Relaxed point defects in CdSiAs2 (I-42d)

Each is one defect in a periodic cell, named by the atoms that it adds and removes. Nearby atoms may have rearranged, and its site needn't be the most stable one. Unless it was free, the lattice is the bulk crystal's, which may come from another functional.

One As vacancy (As23Cd12Si12, charge -4, atomic moments summing to 0.5 μB), loosely relaxed in r2SCAN+rVV10:
47
Lattice="-8.8463 2.9488 -5.4436 -2.9488 8.8463 5.4436 2.9488 8.8463 -5.4436" pbc="T T T"
Cd -5.937 8.862 -8.261
Si -3.296 11.785 -8.32
As -7.203 13.044 -6.967
As -7.467 7.262 -6.845
As -4.415 10.383 -6.731
Si -5.897 11.713 -5.492
Cd -8.718 14.679 -5.508
Cd -2.962 8.632 -5.395
Si -5.874 17.66 -5.424
Si -6.551 5.793 -5.18
Cd -7.97 3.476 -4.947
As 1.328 7.486 -4.273
As -4.581 13.24 -4.23
As -4.881 7.27 -4.118
As -1.237 10.257 -4.122
As -7.077 16.161 -4.061
As -7.206 10.354 -4.034
Cd -8.449 5.864 -3.2
Si 0.059 8.81 -2.778
Cd -2.947 11.772 -2.77
Cd -3.069 5.898 -2.747
Si -5.918 8.84 -2.717
Si -5.857 14.589 -2.746
Si 0.006 14.786 -2.671
Cd -8.847 11.878 -2.559
As -4.458 3.994 -1.514
As -7.379 7.562 -1.378
As -1.513 7.635 -1.397
As -1.461 13.469 -1.351
As -4.36 15.913 -1.423
As -4.483 10.142 -1.324
As -7.516 13.746 -1.274
As -1.262 1.616 -1.173
As -10.366 10.154 -1.189
Cd -5.742 5.844 -0.147
Cd -6.135 11.876 -0.073
Si -2.922 2.928 -0.037
Cd -0.118 5.905 0.048
Si -2.961 8.901 -0.006
Si -2.926 14.719 0.025
As -4.267 13.251 1.322
As -4.195 7.397 1.363
As -7.666 10.301 1.447
As -1.702 10.37 1.36
As -1.776 4.392 1.47
Si -3.008 11.843 2.74
Cd -5.836 8.936 2.827

One Cd vacancy (As24Cd11Si12, charge -1, atomic moments summing to 0.5 μB), relaxed in r2SCAN+rVV10:
47
Lattice="-8.8463 2.9488 -5.4436 -2.9488 8.8463 5.4436 2.9488 8.8463 -5.4436" pbc="T T T"
Cd -5.953 8.964 -8.314
As -7.326 7.197 -6.86
As -4.448 10.561 -6.827
As -7.38 13.053 -6.826
Si -5.922 5.879 -5.459
Cd -2.951 8.838 -5.483
Si -5.937 11.796 -5.457
Cd -8.83 8.819 -5.417
Si -0.004 11.791 -5.445
Cd -8.838 14.748 -5.423
As -7.229 4.228 -4.384
As 1.339 7.592 -4.327
As -4.679 7.376 -4.103
As -1.267 10.325 -4.078
As -4.669 13.266 -4.104
As -7.119 16.226 -4.069
As -7.17 10.345 -4.032
Cd -8.765 5.764 -2.872
Si -5.941 2.974 -2.785
Si 0.021 8.814 -2.772
Cd -2.947 5.924 -2.732
Si -5.913 8.836 -2.727
Cd -2.983 11.799 -2.708
Si -5.899 14.728 -2.726
Cd -8.974 11.714 -2.586
Si 0.061 14.757 -2.648
As -4.422 4.189 -1.398
As -7.397 7.559 -1.413
As -1.448 7.595 -1.361
As -7.385 13.492 -1.381
As -1.478 13.491 -1.363
As -4.404 15.963 -1.361
As -4.436 10.069 -1.339
As -1.365 1.65 -1.191
As -10.496 10.175 -1.093
Cd -5.877 5.918 0.007
Si -8.861 8.841 -0.038
Si -2.93 8.84 0.001
Cd -5.911 11.809 0.023
Si -2.895 14.768 0.036
As -1.71 4.411 1.394
As -4.148 7.359 1.388
As -7.588 10.289 1.393
As -1.705 10.317 1.386
As -4.176 13.276 1.381
Cd -5.81 8.87 2.8
Si -2.953 11.783 2.776

One Si vacancy (As24Cd12Si11, charge -3, atomic moments summing to 0.5 μB), loosely relaxed in r2SCAN+rVV10:
47
Lattice="-8.8463 2.9488 -5.4436 -2.9488 8.8463 5.4436 2.9488 8.8463 -5.4436" pbc="T T T"
Cd -5.867 11.789 -10.828
Si -2.946 11.706 -8.182
Cd -5.803 8.963 -8.068
Cd -6.006 14.621 -8.033
As -7.371 7.173 -6.797
As -4.565 10.85 -6.744
As -7.279 12.806 -6.648
Si -5.901 5.881 -5.47
Cd -3.124 8.986 -5.538
Cd -8.767 14.691 -5.486
Si -5.876 17.649 -5.454
Cd -8.76 8.919 -5.269
Cd -3.045 14.571 -5.248
As -6.876 10.405 -4.236
As -4.983 13.151 -4.219
As -4.685 7.376 -4.097
As -1.299 10.363 -4.109
As -7.108 4.438 -4.046
As 1.215 7.396 -4.032
As -7.135 16.24 -4.042
Cd -8.702 11.663 -2.864
Cd -3.093 11.953 -2.862
Si -6.022 8.821 -2.757
Cd -2.954 5.922 -2.729
Si -0.007 8.937 -2.684
Si -5.809 14.737 -2.748
Si 0.006 14.736 -2.702
Cd -2.943 17.68 -2.726
As -1.455 1.706 -1.354
As -4.428 4.2 -1.383
As -4.407 10.035 -1.446
As -10.284 10.094 -1.359
As -7.381 13.522 -1.419
As -7.358 7.501 -1.305
As -1.456 7.589 -1.348
As -1.494 13.495 -1.35
As -4.456 16.054 -1.289
Cd -5.845 11.807 -0.119
Si -2.963 2.963 -0.015
Si -2.963 8.834 -0.028
Si -2.947 14.79 0.01
As -4.19 7.331 1.347
As -7.542 10.321 1.285
As -1.698 4.41 1.384
As -1.699 10.286 1.368
As -4.177 13.266 1.35
Si -2.918 11.793 2.716

One interstitial As atom (As25Cd12Si12, charge +1), relaxed in r2SCAN+rVV10:
49
Lattice="-8.8463 2.9488 -5.4436 -2.9488 8.8463 5.4436 2.9488 8.8463 -5.4436" pbc="T T T"
Cd -4.795 8.947 -7.974
As -7.389 13.085 -6.766
As -7.834 7.019 -6.627
As -4.081 10.84 -6.563
Si -5.966 5.922 -5.556
Si -5.917 11.825 -5.466
Si -0.022 11.753 -5.483
Cd -2.825 8.765 -5.391
Cd -8.849 20.489 -5.347
As -6.874 16.094 -4.289
As -4.693 7.382 -4.212
As -7.145 4.426 -4.143
As -7.134 10.334 -4.13
As -4.597 13.196 -4.097
As 1.074 7.298 -3.991
As -1.222 10.307 -4.048
As -9.964 16.874 -3.216
Si -5.795 3.044 -2.803
Cd -8.863 5.891 -2.762
Cd -2.947 5.975 -2.819
Si -5.881 8.843 -2.821
Cd -8.937 11.746 -2.78
Si -5.826 14.671 -2.798
Cd -3.062 17.615 -2.812
Cd -2.944 11.736 -2.697
Si -0.065 14.709 -2.747
Si -0.041 8.885 -2.62
As -7.307 7.58 -1.483
As -7.487 13.56 -1.537
As -4.312 4.243 -1.434
As -1.587 7.667 -1.371
As -10.344 10.028 -1.384
As -4.502 10.104 -1.382
As -1.512 13.489 -1.37
As -4.449 15.914 -1.397
As -1.605 1.477 -1.303
Cd -6.029 11.867 -0.152
Cd -5.894 5.849 -0.063
Si -8.733 8.839 -0.15
Si -3.064 8.869 -0.009
Si -3.051 14.652 -0.012
Cd -0.185 6.074 0.118
Cd -0.074 11.847 0.071
As -4.237 7.339 1.335
As -7.595 10.341 1.275
As -4.33 13.191 1.331
As -1.768 4.391 1.361
As -1.806 10.309 1.357
Si -3.199 11.621 2.73

One interstitial As atom (As25Cd12Si12, charge +3), loosely relaxed in r2SCAN+rVV10:
49
Lattice="-8.8463 2.9488 -5.4436 -2.9488 8.8463 5.4436 2.9488 8.8463 -5.4436" pbc="T T T"
As -6.526 13.608 -9.35
Cd -5.815 8.836 -8.254
Si -2.935 11.802 -8.073
Cd -6.301 15.337 -7.176
As -7.309 7.168 -6.902
As -4.384 10.493 -6.814
As -7.415 12.894 -6.82
Si -5.886 5.945 -5.532
Cd -8.723 8.818 -5.469
Cd -2.921 8.752 -5.472
Si -5.814 11.74 -5.465
Cd -2.815 14.725 -5.289
As -7.066 4.243 -4.279
As -7.03 16.232 -4.17
As -4.664 7.341 -4.099
As 1.224 7.295 -4.116
As -7.106 10.338 -4.097
As -1.251 10.287 -4.124
As -4.641 13.266 -4.116
Cd -2.93 5.887 -2.785
Si -0.074 8.75 -2.802
Si -5.814 8.889 -2.78
Cd -2.927 11.793 -2.772
Cd -8.758 11.895 -2.787
Si -5.869 14.736 -2.756
As -10.072 10.016 -1.469
As -4.397 4.239 -1.352
As -1.453 7.517 -1.36
As -4.348 10.087 -1.382
As -7.322 13.512 -1.357
As -1.44 13.48 -1.409
As -4.369 15.974 -1.426
As -1.317 1.727 -1.33
As -7.108 7.728 -1.192
Cd 0.025 17.31 -0.21
Si -2.981 2.886 -0.089
Cd -5.829 11.786 -0.051
Si -2.946 14.697 -0.072
Si -2.888 8.825 -0.049
Cd -0.025 11.813 0.007
Si -8.658 8.949 0.095
As -1.663 4.364 1.281
As -1.674 10.307 1.319
As -4.168 13.261 1.322
As -4.028 7.366 1.422
As -7.507 10.444 1.464
Si -2.881 11.819 2.638
Si -2.849 5.855 2.766
Cd -5.794 8.851 2.758

One interstitial As atom (As25Cd12Si12, charge -1), loosely relaxed in r2SCAN+rVV10:
49
Lattice="-8.8463 2.9488 -5.4436 -2.9488 8.8463 5.4436 2.9488 8.8463 -5.4436" pbc="T T T"
Cd -5.906 8.81 -8.216
Si -2.972 11.722 -8.153
As -7.312 7.065 -6.822
As -4.446 10.5 -6.808
As -7.319 13.06 -6.801
Si -5.839 5.861 -5.494
Si -5.859 11.804 -5.456
Si -5.888 17.625 -5.451
Cd -2.849 8.9 -5.438
Cd -2.957 14.802 -5.345
As -4.653 7.414 -4.185
As 1.393 7.456 -4.198
As -7.056 4.406 -4.095
As -7.086 10.274 -4.146
As -1.128 10.341 -4.068
As -7.109 16.148 -4.086
As -4.617 13.235 -4.038
As -1.002 5.288 -3.136
Cd -8.815 5.883 -2.783
Si -5.874 8.803 -2.782
Si 0.112 8.831 -2.759
Cd -8.729 11.677 -2.751
Cd -2.855 11.795 -2.671
Si -5.851 14.718 -2.699
Cd -2.849 17.585 -2.673
Cd -3.399 5.887 -2.6
As -1.444 1.763 -1.481
As -1.495 7.659 -1.458
As -7.344 7.576 -1.389
As -4.416 10.041 -1.395
As -10.243 10.069 -1.357
As -7.356 13.48 -1.395
As -1.384 13.596 -1.403
As -4.393 15.951 -1.301
As -4.56 4.08 -1.213
Cd 0.052 5.944 -0.186
Cd -11.705 11.903 -0.124
Si -2.877 2.941 -0.043
Si -2.859 8.888 -0.002
Cd -6.168 11.649 -0.039
Cd -0.041 11.775 -0.028
Si -2.959 14.722 0.123
As -3.762 12.46 0.389
As -1.597 4.451 1.246
As -4.062 7.36 1.335
As -7.626 10.178 1.462
As -1.579 10.223 1.458
Si -2.937 11.867 2.571
Si -2.812 5.869 2.663

One interstitial As atom (As25Cd12Si12, charge -3), loosely relaxed in r2SCAN+rVV10:
49
Lattice="-8.8463 2.9488 -5.4436 -2.9488 8.8463 5.4436 2.9488 8.8463 -5.4436" pbc="T T T"
Cd -5.719 9.812 -8.832
Si -2.754 11.598 -8.093
As -7.329 13.076 -6.928
As -4.332 10.49 -6.745
Cd -8.127 8.888 -6.196
As -8.165 6.313 -5.669
Cd -2.783 8.69 -5.523
Si -5.839 11.876 -5.528
Cd -8.808 14.698 -5.504
Si 0.02 11.736 -5.371
Si -5.928 5.748 -5.315
As 0.832 7.757 -4.587
As -7.098 10.345 -4.243
As -7.208 16.412 -4.224
As -4.62 7.333 -4.136
As -4.784 13.435 -4.116
As -1.388 10.413 -4.002
As -6.978 4.273 -3.787
Cd -8.96 6.064 -2.949
Si -5.856 8.849 -2.854
Cd -8.932 11.784 -2.942
As -9.987 16.357 -2.842
Cd -2.953 5.921 -2.663
Si -0.104 8.895 -2.733
Cd -3.093 11.976 -2.7
Si -0.106 14.741 -2.741
Si -6.061 14.941 -2.741
Cd -3.246 17.494 -2.627
As -7.32 7.593 -1.522
As -10.302 10.092 -1.457
As -7.527 13.514 -1.497
As -1.66 1.525 -1.424
As -4.416 10.054 -1.416
As -4.341 4.103 -1.323
As -1.404 7.545 -1.296
As -1.475 13.493 -1.309
As -4.426 15.649 -1.275
Si -8.753 8.85 -0.158
Cd -5.918 11.885 -0.155
Cd -5.876 5.872 -0.072
Cd -11.586 11.974 -0.079
Si -2.988 8.781 0.006
Si -2.334 14.27 0.797
As -1.802 4.68 1.172
As -7.487 10.267 1.242
As -1.839 10.365 1.297
As -4.305 7.409 1.397
As -4.304 13.178 1.45
Si -2.987 11.81 2.9

One interstitial As atom (As25Cd12Si12, charge +2, atomic moments summing to 0.6 μB), loosely relaxed in r2SCAN+rVV10:
49
Lattice="-8.8463 2.9488 -5.4436 -2.9488 8.8463 5.4436 2.9488 8.8463 -5.4436" pbc="T T T"
As -6.369 13.507 -9.051
Cd -5.861 8.764 -8.144
Si -2.915 11.686 -8.052
As -7.363 7.09 -6.78
As -7.301 12.898 -6.834
As -4.37 10.416 -6.75
Cd -8.702 8.938 -5.514
Si 0.061 11.67 -5.489
Cd -8.71 14.771 -5.532
Si -5.891 5.895 -5.422
Cd -2.878 8.725 -5.378
Si -5.774 11.722 -5.426
Cd -2.817 14.646 -5.352
As -7.005 4.087 -4.236
As 1.241 7.232 -4.07
As -1.171 10.26 -4.078
As -4.631 13.266 -4.076
As -7.079 16.204 -4.085
As -4.674 7.343 -4.025
As -7.086 10.358 -4.034
Cd -8.862 7.094 -2.837
Cd -2.853 11.818 -2.795
Cd -2.966 5.831 -2.73
Si -0.005 8.726 -2.742
Si -5.79 8.923 -2.691
Cd -8.809 11.889 -2.736
Si -5.874 14.726 -2.705
Cd -2.99 17.723 -2.706
As -10.178 10.007 -1.486
As -1.365 1.646 -1.406
As -1.49 7.545 -1.381
As -4.29 10.154 -1.387
As -1.426 13.482 -1.377
As -4.369 15.939 -1.363
As -4.374 4.107 -1.333
As -7.335 13.497 -1.309
As -7.119 7.711 -1.174
Cd -0.065 17.369 -0.202
Si -2.892 8.861 -0.026
Cd -5.83 11.764 -0.017
Si -2.947 14.653 -0.016
Si -8.78 8.865 0.058
As -1.968 4.716 1.049
As -1.611 10.351 1.27
As -4.198 7.483 1.38
As -7.576 10.368 1.376
As -4.178 13.227 1.375
Si -3.019 5.969 2.714
Si -2.885 11.761 2.661

One interstitial As atom (As25Cd12Si12, charge -2, atomic moments summing to 0.5 μB), relaxed in r2SCAN+rVV10:
49
Lattice="-8.8463 2.9488 -5.4436 -2.9488 8.8463 5.4436 2.9488 8.8463 -5.4436" pbc="T T T"
Cd -5.926 8.817 -8.195
Si -2.978 11.717 -8.149
As -7.291 7.028 -6.809
As -4.446 10.498 -6.791
As -7.329 13.064 -6.796
Si -5.824 5.828 -5.503
Si -5.872 11.802 -5.451
Cd -2.853 8.879 -5.424
Cd -2.952 14.829 -5.357
Si -5.91 17.607 -5.442
As -4.679 7.39 -4.192
As 1.365 7.446 -4.196
As -7.129 10.248 -4.203
As -7.063 4.395 -4.095
As -1.137 10.357 -4.07
As -7.125 16.139 -4.053
As -4.612 13.245 -4.047
As -0.911 5.315 -3.031
Cd -8.85 5.882 -2.81
Si -5.926 8.781 -2.812
Si 0.091 8.836 -2.755
Cd -3.342 5.871 -2.661
Cd -8.671 11.663 -2.704
Cd -2.836 11.833 -2.652
Si -5.84 14.716 -2.685
Cd -2.839 17.579 -2.657
As -1.446 1.779 -1.477
As -1.556 7.726 -1.462
As -4.449 10.073 -1.455
As -7.388 7.56 -1.4
As -7.295 13.447 -1.352
As -1.343 13.624 -1.398
As -10.241 10.081 -1.345
As -4.374 15.936 -1.279
As -4.558 4.106 -1.239
Cd 0.014 5.949 -0.294
Si -2.892 2.954 -0.052
Si -2.862 9.004 -0.011
Cd -6.108 11.612 0.005
Cd -0.062 11.754 0.008
Si -2.988 14.652 0.165
As -3.649 12.349 0.297
As -1.6 4.479 1.215
As -4.052 7.406 1.301
As -7.634 10.164 1.472
As -1.567 10.203 1.538
Si -2.806 5.905 2.64
Si -2.955 11.901 2.554
Cd -2.89 8.953 5.332

One interstitial As atom (As25Cd12Si12, charge -4, atomic moments summing to 0.4 μB), loosely relaxed in r2SCAN+rVV10:
49
Lattice="-8.8463 2.9488 -5.4436 -2.9488 8.8463 5.4436 2.9488 8.8463 -5.4436" pbc="T T T"
Cd -5.718 9.851 -8.914
Si -2.765 11.594 -8.098
As -7.307 13.051 -6.929
As -4.343 10.464 -6.769
Cd -8.072 8.905 -6.256
As -8.168 6.346 -5.655
Cd -2.803 8.691 -5.521
Si -5.805 11.856 -5.523
Cd -8.777 14.677 -5.495
Si -0.01 11.732 -5.362
Si -5.939 5.759 -5.314
As 0.764 7.775 -4.634
As -7.088 10.336 -4.248
As -7.182 16.397 -4.209
As -4.612 7.321 -4.109
As -4.755 13.392 -4.098
As -1.396 10.392 -3.978
As -6.989 4.261 -3.809
Cd -8.949 11.765 -2.96
Cd -8.96 6.059 -2.943
Si -5.856 8.857 -2.85
As -9.917 16.368 -2.87
Si -6.054 14.915 -2.77
Si -0.091 8.853 -2.724
Cd -3.082 11.953 -2.671
Si -0.102 14.738 -2.732
Cd -2.929 5.912 -2.633
Cd -3.246 17.483 -2.618
As -7.322 7.599 -1.517
As -7.555 13.525 -1.511
As -1.685 1.567 -1.442
As -10.309 10.094 -1.438
As -4.464 10.078 -1.385
As -4.368 4.108 -1.315
As -1.39 7.534 -1.254
As -1.455 13.477 -1.289
As -4.457 15.649 -1.28
Cd -5.938 11.943 -0.158
Cd -5.892 5.879 -0.06
Si -8.745 8.852 -0.145
Cd -11.627 12 -0.105
Si -3.01 8.789 -0.004
Si -2.3 14.276 0.806
As -1.815 4.67 1.177
As -7.472 10.276 1.247
As -1.847 10.361 1.291
As -4.302 7.404 1.412
As -4.286 13.199 1.449
Si -2.967 11.836 2.9

One interstitial Si atom (As24Cd12Si13, charge +3, atomic moments summing to 0.5 μB), relaxed in r2SCAN+rVV10:
49
Lattice="-8.8463 2.9488 -5.4436 -2.9488 8.8463 5.4436 2.9488 8.8463 -5.4436" pbc="T T T"
Si -2.945 11.798 -8.154
Cd -5.881 8.903 -8.146
As -7.309 7.172 -6.779
As -4.411 10.581 -6.789
As -7.36 13.048 -6.802
Cd -2.929 8.895 -5.455
Si -5.888 11.814 -5.463
Cd -8.787 2.984 -5.389
Si -5.89 5.914 -5.415
Cd -8.826 8.832 -5.427
Cd -8.667 14.754 -5.365
As -4.654 7.442 -4.115
As -7.137 10.348 -4.113
As -1.204 10.317 -4.084
As -4.688 13.323 -4.105
As -7.097 4.448 -4.048
As 1.282 7.433 -4.048
As -7.092 16.297 -4.026
Cd -2.946 11.829 -2.947
Si -5.961 8.845 -2.78
Cd -8.814 5.9 -2.703
Si 0.008 8.866 -2.707
Si -5.861 14.795 -2.714
Cd -3.108 5.968 -2.644
Cd -8.713 11.76 -2.61
As -7.345 7.621 -1.351
As -1.433 7.551 -1.39
As -7.345 13.575 -1.354
As -4.402 16.043 -1.354
As -1.48 1.678 -1.302
As -4.408 4.16 -1.343
As -10.328 10.111 -1.346
As -4.396 10.077 -1.329
As -1.454 13.518 -1.307
Si -2.938 11.795 -0.103
Si -2.929 2.957 0.015
Cd -5.88 5.882 -0.027
Si -2.952 8.7 -0.021
Si -8.822 8.867 -0.026
Cd -6.031 11.814 0.043
Si -2.908 14.887 -0.004
As -1.666 4.402 1.365
As -4.207 7.32 1.393
As -7.618 10.302 1.404
As -1.767 10.293 1.403
As -4.117 13.306 1.404
Si -2.86 5.899 2.672
Cd -5.864 8.87 2.712
Si -2.943 11.8 2.901

Cd in place of one As atom (As23Cd13Si12, charge -3), loosely relaxed in r2SCAN+rVV10:
48
Lattice="-8.8463 2.9488 -5.4436 -2.9488 8.8463 5.4436 2.9488 8.8463 -5.4436" pbc="T T T"
Cd -5.799 8.851 -8.241
Si -2.884 11.583 -8.092
As -7.213 13.048 -6.904
As -7.424 7.324 -6.845
As -4.375 10.4 -6.678
Si -5.869 11.76 -5.453
Cd -8.749 14.681 -5.492
Si -6.108 6.05 -5.353
Cd 2.604 9.096 -5.371
Cd -2.864 8.751 -5.326
Cd -6.788 3.845 -4.585
As -4.535 13.248 -4.173
As 1.211 7.312 -4.09
As -1.164 10.299 -4.07
As -7.056 16.184 -4.134
As -4.686 7.415 -4.022
As -7.166 10.414 -3.989
Cd -8.489 5.598 -3.306
Si -5.777 14.705 -2.802
Cd -2.979 5.864 -2.715
Si 0.057 8.821 -2.696
Si -5.909 8.889 -2.685
Cd -2.928 11.75 -2.715
Cd -8.843 11.917 -2.474
As -1.621 1.791 -1.58
As -7.529 7.606 -1.55
As -4.465 4.137 -1.357
As -1.495 7.644 -1.359
As -1.443 13.472 -1.362
As -4.353 15.974 -1.381
As -4.482 10.157 -1.267
As -7.371 13.773 -1.331
As -10.442 10.229 -1.223
Cd -5.967 5.976 -0.216
Si -2.944 2.981 -0.029
Si -8.855 8.895 -0.034
Si -2.944 8.9 0.013
Cd -6.139 11.856 0.033
Si -2.955 14.692 -0.014
Cd -0.066 5.956 0.114
As -4.063 7.215 1.219
As -4.229 13.237 1.311
As -1.665 4.303 1.432
As -1.677 10.349 1.395
As -7.499 10.092 1.469
Cd -5.709 8.596 2.632
Si -2.845 5.83 2.721
Si -2.941 11.866 2.709

Cd in place of one As atom (As23Cd13Si12, charge -2, atomic moments summing to 0.4 μB), relaxed in r2SCAN+rVV10:
48
Lattice="-8.8463 2.9488 -5.4436 -2.9488 8.8463 5.4436 2.9488 8.8463 -5.4436" pbc="T T T"
Cd -5.988 12.07 -10.62
Cd -6.009 14.389 -8.385
Cd -5.806 8.952 -8.335
Si -2.887 11.644 -8.088
As -7.345 7.295 -7
As -4.374 10.42 -6.719
As -7.424 12.937 -6.703
Si -5.879 6.044 -5.65
Cd -8.818 8.829 -5.441
Si -5.869 11.72 -5.439
Cd -8.846 14.756 -5.417
Cd -2.815 8.84 -5.341
As -4.576 13.236 -4.159
As -7.061 16.214 -4.162
Cd -6.826 4.44 -4.11
As -4.601 7.387 -4.141
As 1.182 7.377 -4.148
As -7.132 10.309 -4.034
As -1.139 10.334 -4.018
Si -5.89 8.768 -2.759
Si -5.81 14.731 -2.832
Cd -3.031 5.793 -2.743
Si -0.017 8.759 -2.68
Cd -8.877 11.795 -2.654
Cd -2.947 11.753 -2.712
As -7.469 7.488 -1.552
As -7.334 13.602 -1.479
As -1.468 1.737 -1.426
As -1.539 7.533 -1.376
As -1.466 13.502 -1.377
As -4.391 15.991 -1.403
As -4.394 4.069 -1.3
As -4.473 10.063 -1.349
As -10.4 10.2 -1.202
Cd -5.894 5.904 -0.155
Si -8.795 8.848 -0.089
Si -2.857 2.972 0.037
Si -2.964 8.835 -0.023
Cd -6.025 11.803 -0.036
Si -2.975 14.723 -0.039
As -4.156 7.302 1.301
As -1.726 10.311 1.349
As -4.227 13.235 1.287
As -1.648 4.435 1.441
As -7.545 10.193 1.375
Cd -5.792 8.781 2.684
Si -2.957 11.83 2.673
Si -2.897 5.924 2.753

Cd in place of one Si atom (As24Cd13Si11, charge -1, atomic moments summing to 0.6 μB), relaxed in r2SCAN+rVV10:
48
Lattice="-8.8463 2.9488 -5.4436 -2.9488 8.8463 5.4436 2.9488 8.8463 -5.4436" pbc="T T T"
Cd -5.917 11.802 -10.832
Cd -5.913 8.773 -8.295
As -4.38 10.491 -7.093
As -7.491 13.136 -7.001
As -7.372 7.152 -6.809
Si -5.884 5.905 -5.47
Cd -3.078 8.934 -5.497
Si -0.047 11.802 -5.472
Cd -8.841 8.837 -5.403
Cd -5.884 11.793 -5.443
Cd -8.837 14.689 -5.422
Si -5.865 17.639 -5.45
Cd -2.903 14.694 -5.33
As -7.085 4.411 -4.116
As -4.68 7.393 -4.093
As 1.184 7.408 -4.054
As -1.354 10.369 -4.135
As -7.069 16.14 -4.101
As -7.232 10.209 -3.941
As -4.568 13.351 -3.91
Si -5.819 2.881 -2.837
Cd -8.847 5.914 -2.819
Si -0.11 8.905 -2.775
Cd -2.972 5.924 -2.728
Si -5.971 8.772 -2.677
Si 0.003 14.732 -2.679
Cd -2.951 17.695 -2.714
Cd -8.859 11.752 -2.647
Cd -2.924 11.82 -2.611
Si -5.813 14.79 -2.643
As -4.445 4.189 -1.4
As -1.47 7.597 -1.353
As -4.411 10.016 -1.376
As -7.357 13.533 -1.379
As -1.481 1.712 -1.344
As -7.361 7.477 -1.305
As -10.337 10.055 -1.278
As -1.46 13.528 -1.271
As -4.427 16.076 -1.256
Cd -5.82 11.823 -0.096
Si -2.937 8.828 0.013
Si -2.966 14.782 0.028
As -7.498 10.304 1.242
As -1.769 4.442 1.327
As -4.16 7.374 1.404
As -1.709 10.3 1.403
As -4.188 13.277 1.373
Si -2.953 11.795 2.73

As in place of one Si atom (As49Cd24Si23, charge +1), relaxed in r2SCAN+rVV10:
96
Lattice="-8.8463 -8.8463 -5.4436 -8.8463 8.8463 5.4436 -5.8975 5.8975 -10.8871" pbc="T T T"
As -13.027 -1.477 -14.997
Cd -14.695 0.037 -13.649
As -13.235 -4.249 -12.319
As -19.171 1.716 -12.248
As -13.263 1.726 -12.245
Cd -11.781 0.023 -10.909
Si -8.85 2.943 -10.902
Si -14.744 2.952 -10.884
Cd -11.798 5.884 -10.887
As -7.616 4.427 -9.551
As -10.071 -4.425 -9.531
As -13.448 -1.449 -9.454
As -15.985 1.47 -9.534
As -10.082 1.481 -9.524
As -19.406 4.414 -9.521
As -13.512 4.422 -9.52
As -15.981 7.372 -9.529
As -10.091 7.379 -9.52
Si -8.85 -0.003 -8.171
Cd -17.685 2.949 -8.158
Cd -5.945 2.91 -8.21
Cd -11.792 2.956 -8.167
Si -20.62 5.925 -8.186
Si -14.744 5.903 -8.164
Si -8.867 5.874 -8.186
Cd -17.691 8.848 -8.168
Cd -11.806 8.852 -8.158
Cd -11.756 -2.998 -8.117
Si -14.766 0.022 -8.141
As -7.402 7.195 -6.878
As -10.318 -7.132 -6.808
As -16.21 -1.23 -6.777
As -10.317 -1.234 -6.799
As -13.26 1.24 -6.811
As -7.373 1.223 -6.806
As -16.216 4.664 -6.806
As -10.313 4.658 -6.793
As -19.169 7.14 -6.803
As -13.267 7.132 -6.808
As -16.213 10.553 -6.803
Cd -8.86 2.917 -5.462
Cd -8.844 -2.951 -5.442
Si -11.798 -0.005 -5.441
Si -5.896 -0.008 -5.443
Cd -20.613 2.929 -5.421
Cd -14.748 2.953 -5.443
Si -17.689 5.901 -5.448
Si -11.802 5.893 -5.445
As -5.897 5.894 -5.445
Cd -14.743 8.839 -5.446
Cd -8.875 8.858 -5.421
Si -11.8 11.799 -5.448
As -10.562 -4.422 -4.08
As -13.03 -1.476 -4.08
As -7.137 -1.474 -4.081
As -16.454 1.475 -4.082
As -10.564 1.466 -4.077
As -4.66 1.474 -4.089
As -13.031 4.419 -4.083
As -16.459 7.371 -4.084
As -10.578 7.374 -4.083
As -13.031 10.32 -4.089
As -7.199 4.398 -4.009
Si -11.795 -2.948 -2.716
Si -5.89 -2.944 -2.726
Cd -14.743 0.002 -2.719
Cd -8.851 -0.01 -2.716
Cd -2.945 -0.001 -2.72
Si -17.684 2.948 -2.72
Si -11.795 2.947 -2.721
Si -5.874 2.929 -2.7
Cd -14.743 5.899 -2.723
Cd -8.889 5.951 -2.669
Si -11.801 8.854 -2.715
As -10.325 -1.717 -1.357
As -4.422 -1.71 -1.369
As -13.266 1.712 -1.36
As -7.375 1.709 -1.361
As -16.219 4.193 -1.368
As -10.321 4.179 -1.363
As -13.267 7.609 -1.359
As -10.311 10.08 -1.369
As -4.427 4.178 -1.338
Cd -11.795 0.001 0.001
Si -8.845 2.949 0.002
Si -2.939 2.94 0.007
Si -14.74 2.959 -0.014
Cd -11.797 5.893 0
Cd -5.9 5.894 0.023
Si -8.851 8.85 0.013
As -13.509 4.419 1.36
As -7.62 4.423 1.364
As -10.089 7.368 1.358
Si -8.851 5.9 2.723
As -7.371 7.131 4.073
Cd -8.843 8.842 5.422
